Relaxed structures: Ca(001) on Al-ended Ti2AlN(0001) (211 MAX structure)

The metal film is strained to fit the substrate, and the learned potential PET-MAD placed it. DFT then relaxed the substrate's upper half and the film's two nearest planes, with the rest of the film rigid.

The substrate's slab alone (24 Al, 24 N and 48 Ti atoms), relaxed in r2SCAN+rVV10:
96
Lattice="-4.4564 7.7187 0 -7.4273 -7.7187 0 0 0 33.6087" pbc="T T F"
Ti -7.429 -6.002 5.5
Ti -8.915 -3.429 5.5
Ti -5.944 -3.429 5.5
Ti -10.4 -0.856 5.5
Ti -7.429 -0.856 5.5
Ti -4.458 -0.856 5.5
Ti -1.487 -0.856 5.5
Ti -8.915 1.717 5.5
Ti -5.944 1.717 5.5
Ti -2.973 1.717 5.5
Ti -7.429 4.29 5.5
Ti -4.458 4.29 5.5
N -5.944 -5.144 6.629
N -7.43 -2.571 6.629
N -4.459 -2.571 6.629
N -8.915 0.002 6.629
N -5.944 0.002 6.629
N -2.973 0.002 6.629
N -0.002 0.002 6.629
N -7.429 2.575 6.629
N -4.459 2.575 6.629
N -1.488 2.575 6.629
N -5.944 5.148 6.629
N -2.973 5.148 6.629
Ti -7.429 -4.287 7.791
Ti -4.458 -4.287 7.791
Ti -8.915 -1.714 7.791
Ti -5.944 -1.714 7.791
Ti -2.973 -1.714 7.791
Ti -10.4 0.859 7.791
Ti -7.429 0.859 7.791
Ti -4.458 0.859 7.791
Ti -1.487 0.859 7.791
Ti -5.944 3.432 7.791
Ti -2.973 3.432 7.791
Ti -4.458 6.005 7.791
Al -7.427 -6.003 10.035
Al -8.913 -3.431 10.035
Al -5.942 -3.431 10.035
Al -10.398 -0.858 10.035
Al -7.427 -0.858 10.035
Al -4.456 -0.858 10.035
Al -1.485 -0.858 10.035
Al -8.913 1.715 10.035
Al -5.942 1.715 10.035
Al -2.971 1.715 10.035
Al -7.427 4.288 10.035
Al -4.456 4.288 10.035
Ti -7.427 -4.288 12.27
Ti -4.456 -4.288 12.27
Ti -8.913 -1.715 12.27
Ti -5.942 -1.715 12.27
Ti -2.971 -1.715 12.27
Ti -10.398 0.858 12.27
Ti -7.427 0.858 12.27
Ti -4.456 0.858 12.27
Ti -1.486 0.858 12.27
Ti -5.942 3.43 12.27
Ti -2.971 3.43 12.27
Ti -4.456 6.003 12.27
N -5.942 -5.146 13.432
N -7.427 -2.573 13.432
N -4.456 -2.573 13.432
N -8.913 0 13.432
N -5.942 0 13.432
N -2.971 0 13.432
N 0 0 13.432
N -7.427 2.573 13.432
N -4.456 2.573 13.432
N -1.485 2.573 13.432
N -5.942 5.146 13.432
N -2.971 5.146 13.432
Ti -7.427 -6.003 14.613
Ti -8.913 -3.431 14.613
Ti -5.942 -3.431 14.613
Ti -10.398 -0.858 14.613
Ti -7.427 -0.858 14.613
Ti -4.456 -0.858 14.613
Ti -1.485 -0.858 14.613
Ti -8.913 1.715 14.613
Ti -5.942 1.715 14.613
Ti -2.971 1.715 14.613
Ti -7.427 4.288 14.613
Ti -4.456 4.288 14.613
Al -7.427 -4.288 16.838
Al -4.456 -4.288 16.838
Al -8.913 -1.715 16.838
Al -5.942 -1.715 16.838
Al -2.971 -1.715 16.838
Al -10.398 0.858 16.838
Al -7.427 0.858 16.838
Al -4.456 0.858 16.838
Al -1.485 0.858 16.838
Al -5.942 3.431 16.838
Al -2.971 3.431 16.838
Al -4.456 6.003 16.838

The strained film alone (24 Ca atoms), relaxed in r2SCAN+rVV10:
24
Lattice="-4.4564 7.7187 0 -7.4273 -7.7187 0 0 0 33.6087" pbc="T T F"
Ca -7.266 -4.956 19.037
Ca -7.513 -1.097 19.037
Ca -3.552 -1.097 19.037
Ca -7.761 2.763 19.037
Ca -3.8 2.763 19.037
Ca -4.047 6.622 19.037
Ca -9.371 -3.022 21.767
Ca -5.409 -3.022 21.767
Ca -9.618 0.837 21.767
Ca -5.657 0.837 21.767
Ca -1.696 0.837 21.767
Ca -5.904 4.697 21.767
Ca -7.263 -4.951 24.582
Ca -7.511 -1.092 24.582
Ca -3.55 -1.092 24.582
Ca -7.758 2.767 24.582
Ca -3.797 2.767 24.582
Ca -4.045 6.627 24.582
Ca -9.368 -3.022 27.356
Ca -5.406 -3.022 27.356
Ca -9.615 0.838 27.356
Ca -5.654 0.838 27.356
Ca -1.693 0.838 27.356
Ca -5.902 4.697 27.356
